Relaxed crystal structures

Ag2HgOBr2 (Cmc21), relaxed in r2SCAN+rVV10:
{"group": "Cmc2_1", "cell": {"a": 11.701, "b": 7.396, "c": 6.555}, "sites": [["Ag", "8b", 0.1287, 0.1072, 0], ["Hg", "4a", 0, 0.4856, 0.3247], ["O", "4a", 0, 0.3376, 0.0643], ["Br", "8b", 0.1637, 0.225, 0.5985]]}

UO2Br2 (Cmce), relaxed in r2SCAN+rVV10:
{"group": "Cmce", "cell": {"a": 9.009, "b": 7.796, "c": 7.788}, "sites": [["U", "4a", 0, 0, 0], ["O", "8d", 0.1939, 0, 0], ["Br", "8f", 0, 0.3197, 0.1802]]}

TlOBr (Pmmn), relaxed in r2SCAN+rVV10:
{"group": "Pmmn", "origin": 2, "cell": {"a": 3.779, "b": 4.164, "c": 8.723}, "sites": [["Tl", "2b", 0.25, 0.75, 0.1227], ["O", "2a", 0.25, 0.25, 0.0372], ["Br", "2a", 0.25, 0.25, 0.6496]]}

YOBr (Pmmn), relaxed in r2SCAN+rVV10:
{"group": "Pmmn", "origin": 2, "cell": {"a": 3.829, "b": 4.141, "c": 8.956}, "sites": [["Y", "2b", 0.25, 0.75, 0.1162], ["O", "2a", 0.25, 0.25, 0.0253], ["Br", "2a", 0.25, 0.25, 0.6526]]}

TlYO2Br2 (Pmmn), relaxed in r2SCAN+rVV10:
{"group": "Pmmn", "origin": 2, "cell": {"a": 3.824, "b": 4.168, "c": 17.601}, "sites": [["Y", "2b", 0.25, 0.75, 0.3058], ["Tl", "2b", 0.25, 0.75, 0.8142], ["O", "2a", 0.25, 0.25, 0.264], ["O", "2a", 0.25, 0.25, 0.7689], ["Br", "2a", 0.25, 0.25, 0.0737], ["Br", "2a", 0.25, 0.25, 0.5772]]}

TlYO2Br2 (Immm), relaxed in r2SCAN+rVV10:
{"group": "Immm", "cell": {"a": 3.821, "b": 4.166, "c": 37.422}, "sites": [["Y", "4j", 0.5, 0, 0.106], ["Tl", "4j", 0.5, 0, 0.3375], ["O", "4i", 0, 0, 0.3743], ["O", "4i", 0, 0, 0.1412], ["Br", "4i", 0, 0, 0.2847], ["Br", "4i", 0, 0, 0.0509]]}

NbO2Br (Cmcm), relaxed in r2SCAN+rVV10:
{"group": "Cmcm", "cell": {"a": 3.811, "b": 19.416, "c": 3.699}, "sites": [["Nb", "4c", 0, 0.0734, 0.25], ["O", "4c", 0, 0.5834, 0.25], ["O", "4c", 0, 0.9668, 0.25], ["Br", "4c", 0, 0.8206, 0.25]]}

ReO3Br (Pmn21), relaxed in r2SCAN+rVV10:
{"group": "Pmn2_1", "cell": {"a": 5.606, "b": 6.799, "c": 5.258}, "sites": [["Re", "2a", 0, -0.0026, 0], ["O", "4b", 0.2409, 0.9415, 0.1946], ["O", "2a", 0, 0.2465, 1.0073], ["Br", "2a", 0, 0.6806, 0.7637]]}

TlYO2Br2 (P21/m), relaxed in r2SCAN+rVV10:
{"group": "P2_1/m", "cell": {"a": 8.334, "b": 3.809, "c": 8.834, "beta": 90.29}, "sites": [["Tl", "2e", 0.8766, 0.25, 0.1172], ["Y", "2e", 0.3769, 0.25, 0.1211], ["O", "2e", 0.1261, 0.25, 0.0378], ["O", "2e", 0.6221, 0.25, 0.0241], ["Br", "2e", 0.1357, 0.25, 0.66], ["Br", "2e", 0.6305, 0.25, 0.6435]]}

TlInO2Br2 (P2/c), relaxed in r2SCAN+rVV10:
{"group": "P2/c", "cell": {"a": 5.533, "b": 8.682, "c": 5.528, "beta": 95.31}, "sites": [["Tl", "2e", 0, 0.1277, 0.25], ["In", "2f", 0.5, 0.8888, 0.25], ["O", "4g", 0.7398, 0.0384, 0.4903], ["Br", "4g", 0.2562, 0.3449, 0.5159]]}

Tl2OBr2Cl2 (I4/mmm), relaxed in r2SCAN+rVV10:
{"group": "I4/mmm", "cell": {"a": 4.263, "c": 21.197}, "sites": [["O", "2a", 0, 0, 0], ["Tl", "4e", 0, 0, 0.0933], ["Cl", "4e", 0, 0, 0.2029], ["Br", "4e", 0, 0, 0.409]]}

NbO2Br (P21/m), relaxed in r2SCAN+rVV10:
{"group": "P2_1/m", "cell": {"a": 3.883, "b": 3.678, "c": 9.892, "beta": 101.52}, "sites": [["Nb", "2e", 0.112, 0.25, 0.1468], ["O", "2e", 0.5811, 0.25, 0.1627], ["O", "2e", 0.9811, 0.25, 0.9326], ["Br", "2e", 0.8226, 0.25, 0.641]]}

TlYO2Br2 (P21/m), relaxed in r2SCAN+rVV10:
{"group": "P2_1/m", "cell": {"a": 7.649, "b": 4.128, "c": 8.885, "beta": 90.38}, "sites": [["Tl", "2e", 0.1177, 0.25, 0.1312], ["Y", "2e", 0.6263, 0.25, 0.1106], ["O", "2e", 0.1263, 0.75, 0.0355], ["O", "2e", 0.6203, 0.75, 0.0291], ["Br", "2e", 0.3718, 0.25, 0.3477], ["Br", "2e", 0.8744, 0.25, 0.3513]]}
